Relaxed structures from a DFT study of these cases:
- a single Ir adatom on Ru(0001), with a quarter layer of O in hcp hollows (2×2)
- a 2-atom Ir cluster on Ru(0001), with a quarter layer of O in hcp hollows (2×2)
- a 3-atom Ir cluster on Ru(0001), with a quarter layer of O in hcp hollows (2×2)

They can include metastable forms and reference structures, such as a clean host or a free molecule. Learned potentials proposed many of the starting structures, and made any amorphous part.

A slab (IrO4Ru64, net moment 1.7 μB), relaxed in r2SCAN+rVV10 with the first 32 atoms held:
69
Lattice="10.788 0 0 -5.394 9.3427 0 0 0 26" pbc="T T F"
Ru -0.004 1.56 2
Ru 2.693 1.56 2
Ru 5.39 1.56 2
Ru 8.087 1.56 2
Ru -1.353 3.896 2
Ru 1.344 3.896 2
Ru 4.041 3.896 2
Ru 6.738 3.896 2
Ru -2.701 6.231 2
Ru -0.004 6.231 2
Ru 2.693 6.231 2
Ru 5.39 6.231 2
Ru -4.05 8.567 2
Ru -1.353 8.567 2
Ru 1.344 8.567 2
Ru 4.041 8.567 2
Ru 1.344 0.781 4.126
Ru 4.041 0.781 4.126
Ru 6.738 0.781 4.126
Ru 9.435 0.781 4.126
Ru -0.004 3.117 4.126
Ru 2.693 3.117 4.126
Ru 5.39 3.117 4.126
Ru 8.087 3.117 4.126
Ru -1.353 5.453 4.126
Ru 1.344 5.453 4.126
Ru 4.041 5.453 4.126
Ru 6.738 5.453 4.126
Ru -2.701 7.788 4.126
Ru -0.004 7.788 4.126
Ru 2.693 7.788 4.126
Ru 5.39 7.788 4.126
Ru -0.008 1.558 6.22
Ru 5.395 1.557 6.225
Ru -2.702 6.232 6.213
Ru 2.692 6.235 6.221
Ru 2.703 1.536 6.272
Ru 8.092 1.537 6.272
Ru -1.334 3.911 6.26
Ru 1.323 3.908 6.258
Ru 4.067 3.899 6.272
Ru 6.717 3.908 6.268
Ru -0.008 6.208 6.261
Ru 5.393 6.213 6.267
Ru -4.032 8.573 6.267
Ru -1.374 8.579 6.268
Ru 1.367 8.573 6.272
Ru 4.019 8.579 6.27
Ru 2.692 3.117 8.268
Ru 8.1 3.101 8.272
Ru -0.001 3.229 8.349
Ru 1.248 5.394 8.349
Ru 0.016 7.785 8.272
Ru 3.976 0.718 8.369
Ru 6.812 0.738 8.366
Ru 1.445 0.755 8.37
Ru 9.393 0.821 8.431
Ru 5.412 3.205 8.369
Ru -1.284 5.413 8.356
Ru 4.114 5.378 8.37
Ru 6.654 5.408 8.366
Ru 2.637 7.805 8.431
Ru 5.431 7.765 8.364
Ru -2.705 7.883 8.366
O 5.396 1.556 9.498
O 0.104 1.677 9.528
O 2.645 6.079 9.528
O -2.706 6.234 9.497
Ir 4.172 8.491 10.243

A slab (IrO4Ru64), relaxed in RPBE with the first 32 atoms held:
69
Lattice="10.788 0 0 -5.394 9.3427 0 0 0 26" pbc="T T F"
Ru -0.004 1.56 2
Ru 2.693 1.56 2
Ru 5.39 1.56 2
Ru 8.087 1.56 2
Ru -1.353 3.896 2
Ru 1.344 3.896 2
Ru 4.041 3.896 2
Ru 6.738 3.896 2
Ru -2.701 6.231 2
Ru -0.004 6.231 2
Ru 2.693 6.231 2
Ru 5.39 6.231 2
Ru -4.05 8.567 2
Ru -1.353 8.567 2
Ru 1.344 8.567 2
Ru 4.041 8.567 2
Ru 1.344 0.781 4.126
Ru 4.041 0.781 4.126
Ru 6.738 0.781 4.126
Ru 9.435 0.781 4.126
Ru -0.004 3.117 4.126
Ru 2.693 3.117 4.126
Ru 5.39 3.117 4.126
Ru 8.087 3.117 4.126
Ru -1.353 5.453 4.126
Ru 1.344 5.453 4.126
Ru 4.041 5.453 4.126
Ru 6.738 5.453 4.126
Ru -2.701 7.788 4.126
Ru -0.004 7.788 4.126
Ru 2.693 7.788 4.126
Ru 5.39 7.788 4.126
Ru 2.7 1.538 6.324
Ru 8.094 1.539 6.325
Ru -0.009 1.557 6.264
Ru 5.396 1.556 6.265
Ru -1.338 3.908 6.308
Ru 1.327 3.905 6.308
Ru 4.064 3.9 6.324
Ru 6.72 3.905 6.319
Ru -2.702 6.231 6.254
Ru -0.008 6.212 6.308
Ru 2.693 6.237 6.264
Ru 5.392 6.218 6.319
Ru -4.037 8.572 6.319
Ru -1.37 8.578 6.319
Ru 1.365 8.571 6.325
Ru 4.025 8.576 6.323
Ru 2.694 3.116 8.355
Ru 8.1 3.104 8.362
Ru -0.001 3.221 8.439
Ru 1.256 5.398 8.44
Ru 0.014 7.784 8.362
Ru 3.985 0.726 8.465
Ru 6.8 0.746 8.464
Ru 1.438 0.758 8.464
Ru 9.396 0.815 8.549
Ru 5.409 3.193 8.465
Ru -1.291 5.417 8.451
Ru 4.108 5.383 8.465
Ru 6.664 5.415 8.461
Ru 2.643 7.806 8.549
Ru 5.418 7.772 8.463
Ru -2.705 7.871 8.461
O -2.699 6.23 9.649
O 5.391 1.559 9.656
O 0.114 1.693 9.677
O 2.636 6.063 9.677
Ir 4.18 8.487 10.408

A slab (IrO4Ru64), relaxed in PBEsol with the first 32 atoms held:
69
Lattice="10.788 0 0 -5.394 9.3427 0 0 0 26" pbc="T T F"
Ru -0.004 1.56 2
Ru 2.693 1.56 2
Ru 5.39 1.56 2
Ru 8.087 1.56 2
Ru -1.353 3.896 2
Ru 1.344 3.896 2
Ru 4.041 3.896 2
Ru 6.738 3.896 2
Ru -2.701 6.231 2
Ru -0.004 6.231 2
Ru 2.693 6.231 2
Ru 5.39 6.231 2
Ru -4.05 8.567 2
Ru -1.353 8.567 2
Ru 1.344 8.567 2
Ru 4.041 8.567 2
Ru 1.344 0.781 4.126
Ru 4.041 0.781 4.126
Ru 6.738 0.781 4.126
Ru 9.435 0.781 4.126
Ru -0.004 3.117 4.126
Ru 2.693 3.117 4.126
Ru 5.39 3.117 4.126
Ru 8.087 3.117 4.126
Ru -1.353 5.453 4.126
Ru 1.344 5.453 4.126
Ru 4.041 5.453 4.126
Ru 6.738 5.453 4.126
Ru -2.701 7.788 4.126
Ru -0.004 7.788 4.126
Ru 2.693 7.788 4.126
Ru 5.39 7.788 4.126
Ru -0.008 1.558 6.217
Ru 5.395 1.557 6.221
Ru 1.325 3.907 6.248
Ru -2.702 6.232 6.209
Ru 2.692 6.235 6.217
Ru 2.703 1.538 6.263
Ru 8.092 1.539 6.263
Ru -1.336 3.909 6.251
Ru 4.066 3.898 6.263
Ru 6.719 3.907 6.258
Ru -0.008 6.21 6.251
Ru 5.393 6.215 6.257
Ru -4.034 8.572 6.257
Ru -1.373 8.578 6.258
Ru 1.365 8.572 6.263
Ru 4.021 8.578 6.261
Ru 2.692 3.117 8.258
Ru 8.1 3.101 8.262
Ru -0.001 3.224 8.334
Ru -1.288 5.415 8.34
Ru 1.253 5.396 8.334
Ru 0.016 7.785 8.262
Ru 3.981 0.72 8.354
Ru 6.808 0.741 8.351
Ru 1.441 0.758 8.355
Ru 9.397 0.824 8.415
Ru 5.412 3.2 8.354
Ru 4.11 5.38 8.355
Ru 6.658 5.411 8.351
Ru 2.637 7.8 8.416
Ru 5.431 7.765 8.354
Ru -2.705 7.878 8.351
O 5.396 1.556 9.48
O 0.104 1.677 9.51
O 2.645 6.079 9.51
O -2.706 6.234 9.479
Ir 4.172 8.491 10.225

A slab (Ir2O4Ru64), relaxed in r2SCAN+rVV10 with the first 32 atoms held:
70
Lattice="10.788 0 0 -5.394 9.3427 0 0 0 26" pbc="T T F"
Ru -0.004 1.56 2
Ru 2.693 1.56 2
Ru 5.39 1.56 2
Ru 8.087 1.56 2
Ru -1.353 3.896 2
Ru 1.344 3.896 2
Ru 4.041 3.896 2
Ru 6.738 3.896 2
Ru -2.701 6.231 2
Ru -0.004 6.231 2
Ru 2.693 6.231 2
Ru 5.39 6.231 2
Ru -4.05 8.567 2
Ru -1.353 8.567 2
Ru 1.344 8.567 2
Ru 4.041 8.567 2
Ru 1.344 0.781 4.126
Ru 4.041 0.781 4.126
Ru 6.738 0.781 4.126
Ru 9.435 0.781 4.126
Ru -0.004 3.117 4.126
Ru 2.693 3.117 4.126
Ru 5.39 3.117 4.126
Ru 8.087 3.117 4.126
Ru -1.353 5.453 4.126
Ru 1.344 5.453 4.126
Ru 4.041 5.453 4.126
Ru 6.738 5.453 4.126
Ru -2.701 7.788 4.126
Ru -0.004 7.788 4.126
Ru 2.693 7.788 4.126
Ru 5.39 7.788 4.126
Ru -0.006 1.572 6.247
Ru 5.387 1.558 6.223
Ru 8.061 1.556 6.241
Ru -1.341 3.915 6.243
Ru -2.702 6.237 6.217
Ru 2.69 6.243 6.229
Ru -4.031 8.563 6.249
Ru 2.71 1.553 6.254
Ru 1.326 3.897 6.265
Ru 4.056 3.901 6.287
Ru 6.719 3.908 6.284
Ru -0.008 6.204 6.27
Ru 5.389 6.214 6.276
Ru 4.017 8.55 6.254
Ru -1.374 8.576 6.266
Ru 1.373 8.577 6.265
Ru 1.464 0.753 8.334
Ru 9.353 0.792 8.283
Ru 2.656 3.1 8.298
Ru 8.124 3.102 8.278
Ru 0.018 7.788 8.271
Ru 3.978 0.723 8.355
Ru 6.795 0.752 8.359
Ru 0.004 3.228 8.384
Ru 5.395 3.211 8.377
Ru -1.281 5.415 8.36
Ru 1.266 5.414 8.365
Ru 4.11 5.39 8.386
Ru 6.65 5.41 8.373
Ru 2.668 7.835 8.441
Ru 5.417 7.78 8.353
Ru -2.694 7.867 8.367
O 5.386 1.565 9.497
O 2.662 6.14 9.549
O -2.708 6.223 9.5
Ir 0.092 1.494 10.179
Ir 4.286 8.709 10.309
O 10.579 0.327 11.714

A slab (Ir2O4Ru64), relaxed in RPBE with the first 32 atoms held:
70
Lattice="10.788 0 0 -5.394 9.3427 0 0 0 26" pbc="T T F"
Ru -0.004 1.56 2
Ru 2.693 1.56 2
Ru 5.39 1.56 2
Ru 8.087 1.56 2
Ru -1.353 3.896 2
Ru 1.344 3.896 2
Ru 4.041 3.896 2
Ru 6.738 3.896 2
Ru -2.701 6.231 2
Ru -0.004 6.231 2
Ru 2.693 6.231 2
Ru 5.39 6.231 2
Ru -4.05 8.567 2
Ru -1.353 8.567 2
Ru 1.344 8.567 2
Ru 4.041 8.567 2
Ru 1.344 0.781 4.126
Ru 4.041 0.781 4.126
Ru 6.738 0.781 4.126
Ru 9.435 0.781 4.126
Ru -0.004 3.117 4.126
Ru 2.693 3.117 4.126
Ru 5.39 3.117 4.126
Ru 8.087 3.117 4.126
Ru -1.353 5.453 4.126
Ru 1.344 5.453 4.126
Ru 4.041 5.453 4.126
Ru 6.738 5.453 4.126
Ru -2.701 7.788 4.126
Ru -0.004 7.788 4.126
Ru 2.693 7.788 4.126
Ru 5.39 7.788 4.126
Ru -0.004 1.568 6.295
Ru 2.709 1.552 6.308
Ru 5.392 1.556 6.265
Ru 8.069 1.554 6.296
Ru -1.344 3.911 6.29
Ru 1.329 3.897 6.317
Ru 4.054 3.899 6.342
Ru 6.721 3.906 6.339
Ru -2.7 6.234 6.258
Ru -0.006 6.207 6.319
Ru 2.693 6.24 6.269
Ru 5.39 6.218 6.332
Ru -4.034 8.559 6.299
Ru -1.37 8.575 6.318
Ru 1.37 8.573 6.316
Ru 4.022 8.553 6.31
Ru 1.456 0.752 8.428
Ru 9.367 0.791 8.392
Ru 2.656 3.099 8.391
Ru 8.122 3.102 8.369
Ru 0.018 7.787 8.36
Ru 3.992 0.729 8.451
Ru 6.789 0.755 8.457
Ru 0.003 3.219 8.478
Ru 5.395 3.198 8.477
Ru -1.285 5.418 8.454
Ru 1.279 5.421 8.461
Ru 4.106 5.392 8.485
Ru 6.662 5.415 8.471
Ru 5.409 7.784 8.456
Ru -2.693 7.854 8.463
Ru 2.669 7.825 8.552
O 5.388 1.563 9.655
O 2.662 6.129 9.707
O -2.699 6.219 9.652
Ir 0.113 1.506 10.331
Ir 4.28 8.709 10.466
O 10.589 0.338 11.89

A slab (Ir2O4Ru64), relaxed in PBEsol with the first 32 atoms held:
70
Lattice="10.788 0 0 -5.394 9.3427 0 0 0 26" pbc="T T F"
Ru -0.004 1.56 2
Ru 2.693 1.56 2
Ru 5.39 1.56 2
Ru 8.087 1.56 2
Ru -1.353 3.896 2
Ru 1.344 3.896 2
Ru 4.041 3.896 2
Ru 6.738 3.896 2
Ru -2.701 6.231 2
Ru -0.004 6.231 2
Ru 2.693 6.231 2
Ru 5.39 6.231 2
Ru -4.05 8.567 2
Ru -1.353 8.567 2
Ru 1.344 8.567 2
Ru 4.041 8.567 2
Ru 1.344 0.781 4.126
Ru 4.041 0.781 4.126
Ru 6.738 0.781 4.126
Ru 9.435 0.781 4.126
Ru -0.004 3.117 4.126
Ru 2.693 3.117 4.126
Ru 5.39 3.117 4.126
Ru 8.087 3.117 4.126
Ru -1.353 5.453 4.126
Ru 1.344 5.453 4.126
Ru 4.041 5.453 4.126
Ru 6.738 5.453 4.126
Ru -2.701 7.788 4.126
Ru -0.004 7.788 4.126
Ru 2.693 7.788 4.126
Ru 5.39 7.788 4.126
Ru 0 1.571 6.242
Ru 2.71 1.551 6.247
Ru 5.392 1.555 6.217
Ru 8.063 1.557 6.233
Ru -1.343 3.912 6.235
Ru -2.699 6.234 6.211
Ru 2.695 6.242 6.223
Ru 4.02 8.55 6.248
Ru -4.031 8.558 6.24
Ru 1.329 3.897 6.256
Ru 4.053 3.897 6.278
Ru 6.721 3.906 6.275
Ru -0.006 6.206 6.259
Ru 5.39 6.215 6.267
Ru -1.371 8.575 6.257
Ru 1.374 8.573 6.258
Ru 1.47 0.744 8.32
Ru 3.99 0.727 8.339
Ru 6.794 0.753 8.345
Ru 9.357 0.798 8.271
Ru 2.65 3.095 8.29
Ru 8.124 3.101 8.267
Ru -1.281 5.416 8.343
Ru 1.275 5.42 8.348
Ru 0.019 7.787 8.26
Ru 5.417 7.776 8.347
Ru 0.003 3.229 8.365
Ru 5.396 3.202 8.361
Ru 4.109 5.388 8.37
Ru 6.657 5.412 8.357
Ru 2.672 7.829 8.431
Ru -2.69 7.858 8.351
O 5.389 1.564 9.482
O 2.668 6.135 9.531
O -2.702 6.219 9.482
Ir 0.107 1.504 10.153
Ir 4.284 8.724 10.287
O 10.583 0.335 11.685

A slab (Ir3O4Ru64), relaxed in r2SCAN+rVV10 with the first 32 atoms held:
71
Lattice="10.788 0 0 -5.394 9.3427 0 0 0 26" pbc="T T F"
Ru -0.004 1.56 2
Ru 2.693 1.56 2
Ru 5.39 1.56 2
Ru 8.087 1.56 2
Ru -1.353 3.896 2
Ru 1.344 3.896 2
Ru 4.041 3.896 2
Ru 6.738 3.896 2
Ru -2.701 6.231 2
Ru -0.004 6.231 2
Ru 2.693 6.231 2
Ru 5.39 6.231 2
Ru -4.05 8.567 2
Ru -1.353 8.567 2
Ru 1.344 8.567 2
Ru 4.041 8.567 2
Ru 1.344 0.781 4.126
Ru 4.041 0.781 4.126
Ru 6.738 0.781 4.126
Ru 9.435 0.781 4.126
Ru -0.004 3.117 4.126
Ru 2.693 3.117 4.126
Ru 5.39 3.117 4.126
Ru 8.087 3.117 4.126
Ru -1.353 5.453 4.126
Ru 1.344 5.453 4.126
Ru 4.041 5.453 4.126
Ru 6.738 5.453 4.126
Ru -2.701 7.788 4.126
Ru -0.004 7.788 4.126
Ru 2.693 7.788 4.126
Ru 5.39 7.788 4.126
Ru 8.067 1.55 6.235
Ru 2.714 1.553 6.238
Ru 5.389 1.555 6.221
Ru -1.353 3.919 6.231
Ru -2.699 6.235 6.223
Ru 2.69 6.239 6.233
Ru -4.03 8.556 6.248
Ru -0.007 1.568 6.253
Ru 1.337 3.895 6.257
Ru 4.057 3.899 6.272
Ru 6.725 3.903 6.28
Ru -0.009 6.213 6.263
Ru 5.392 6.215 6.269
Ru -1.368 8.572 6.263
Ru 1.373 8.575 6.27
Ru 4.025 8.557 6.26
Ru 3.974 0.72 8.349
Ru 1.443 0.752 8.342
Ru 9.366 0.804 8.317
Ru 8.142 3.088 8.271
Ru -0.053 3.191 8.347
Ru 0.03 7.774 8.277
Ru 5.436 7.769 8.348
Ru 6.799 0.749 8.357
Ru 2.717 3.078 8.364
Ru 5.393 3.211 8.369
Ru -1.308 5.428 8.351
Ru 1.281 5.429 8.388
Ru 4.115 5.405 8.387
Ru 6.653 5.401 8.373
Ru -2.684 7.874 8.367
Ru 2.658 7.824 8.45
O 5.388 1.56 9.487
O -2.718 6.23 9.5
O 2.686 6.161 9.597
Ir 0.18 1.504 10.304
Ir 1.429 3.612 10.333
Ir 4.326 8.68 10.287
O 10.61 0.226 11.726

A slab (Ir3O4Ru64), relaxed in RPBE with the first 32 atoms held:
71
Lattice="10.788 0 0 -5.394 9.3427 0 0 0 26" pbc="T T F"
Ru -0.004 1.56 2
Ru 2.693 1.56 2
Ru 5.39 1.56 2
Ru 8.087 1.56 2
Ru -1.353 3.896 2
Ru 1.344 3.896 2
Ru 4.041 3.896 2
Ru 6.738 3.896 2
Ru -2.701 6.231 2
Ru -0.004 6.231 2
Ru 2.693 6.231 2
Ru 5.39 6.231 2
Ru -4.05 8.567 2
Ru -1.353 8.567 2
Ru 1.344 8.567 2
Ru 4.041 8.567 2
Ru 1.344 0.781 4.126
Ru 4.041 0.781 4.126
Ru 6.738 0.781 4.126
Ru 9.435 0.781 4.126
Ru -0.004 3.117 4.126
Ru 2.693 3.117 4.126
Ru 5.39 3.117 4.126
Ru 8.087 3.117 4.126
Ru -1.353 5.453 4.126
Ru 1.344 5.453 4.126
Ru 4.041 5.453 4.126
Ru 6.738 5.453 4.126
Ru -2.701 7.788 4.126
Ru -0.004 7.788 4.126
Ru 2.693 7.788 4.126
Ru 5.39 7.788 4.126
Ru 8.071 1.549 6.288
Ru -0.006 1.566 6.304
Ru 2.71 1.555 6.288
Ru 5.39 1.556 6.262
Ru -1.353 3.914 6.282
Ru 1.338 3.894 6.309
Ru 4.053 3.897 6.327
Ru 6.725 3.902 6.334
Ru -2.7 6.234 6.263
Ru -0.008 6.215 6.311
Ru 2.692 6.238 6.273
Ru 5.392 6.22 6.322
Ru -4.034 8.557 6.298
Ru -1.366 8.572 6.315
Ru 1.368 8.574 6.318
Ru 4.028 8.559 6.312
Ru 3.985 0.73 8.443
Ru 1.43 0.757 8.443
Ru 9.375 0.798 8.424
Ru 8.136 3.091 8.361
Ru -0.045 3.183 8.443
Ru -1.313 5.432 8.444
Ru 0.025 7.777 8.363
Ru 5.423 7.776 8.445
Ru 6.79 0.752 8.453
Ru 2.698 3.087 8.462
Ru 5.391 3.197 8.466
Ru 1.291 5.436 8.487
Ru 4.11 5.408 8.478
Ru 6.665 5.409 8.468
Ru 2.657 7.817 8.549
Ru -2.688 7.861 8.46
O 5.391 1.558 9.644
O -2.711 6.227 9.654
O 2.692 6.163 9.748
Ir 4.308 8.668 10.44
Ir 0.193 1.495 10.469
Ir 1.417 3.629 10.488
O 10.637 0.194 11.895

A slab (Ir3O4Ru64), relaxed in PBEsol with the first 32 atoms held:
71
Lattice="10.788 0 0 -5.394 9.3427 0 0 0 26" pbc="T T F"
Ru -0.004 1.56 2
Ru 2.693 1.56 2
Ru 5.39 1.56 2
Ru 8.087 1.56 2
Ru -1.353 3.896 2
Ru 1.344 3.896 2
Ru 4.041 3.896 2
Ru 6.738 3.896 2
Ru -2.701 6.231 2
Ru -0.004 6.231 2
Ru 2.693 6.231 2
Ru 5.39 6.231 2
Ru -4.05 8.567 2
Ru -1.353 8.567 2
Ru 1.344 8.567 2
Ru 4.041 8.567 2
Ru 1.344 0.781 4.126
Ru 4.041 0.781 4.126
Ru 6.738 0.781 4.126
Ru 9.435 0.781 4.126
Ru -0.004 3.117 4.126
Ru 2.693 3.117 4.126
Ru 5.39 3.117 4.126
Ru 8.087 3.117 4.126
Ru -1.353 5.453 4.126
Ru 1.344 5.453 4.126
Ru 4.041 5.453 4.126
Ru 6.738 5.453 4.126
Ru -2.701 7.788 4.126
Ru -0.004 7.788 4.126
Ru 2.693 7.788 4.126
Ru 5.39 7.788 4.126
Ru -0.006 1.569 6.247
Ru 2.713 1.554 6.232
Ru 5.389 1.556 6.215
Ru 8.066 1.552 6.228
Ru -1.355 3.918 6.225
Ru 1.337 3.894 6.249
Ru -2.699 6.235 6.216
Ru 2.691 6.239 6.228
Ru -4.032 8.556 6.24
Ru 4.054 3.899 6.263
Ru 6.726 3.901 6.271
Ru -0.009 6.215 6.255
Ru 5.391 6.217 6.26
Ru -1.365 8.571 6.255
Ru 1.371 8.574 6.261
Ru 4.026 8.556 6.252
Ru 1.444 0.749 8.33
Ru 3.982 0.726 8.334
Ru 6.794 0.752 8.343
Ru 9.365 0.807 8.303
Ru 8.139 3.09 8.261
Ru -0.057 3.192 8.333
Ru -1.312 5.43 8.339
Ru 0.029 7.775 8.266
Ru 5.434 7.769 8.336
Ru 2.714 3.078 8.354
Ru 5.391 3.204 8.353
Ru 1.286 5.433 8.375
Ru 4.112 5.406 8.37
Ru 6.659 5.406 8.355
Ru 2.659 7.82 8.433
Ru -2.685 7.866 8.35
O 5.389 1.561 9.474
O -2.718 6.23 9.484
O 2.693 6.162 9.578
Ir 0.182 1.499 10.284
Ir 1.418 3.61 10.312
Ir 4.319 8.687 10.267
O 10.626 0.212 11.7
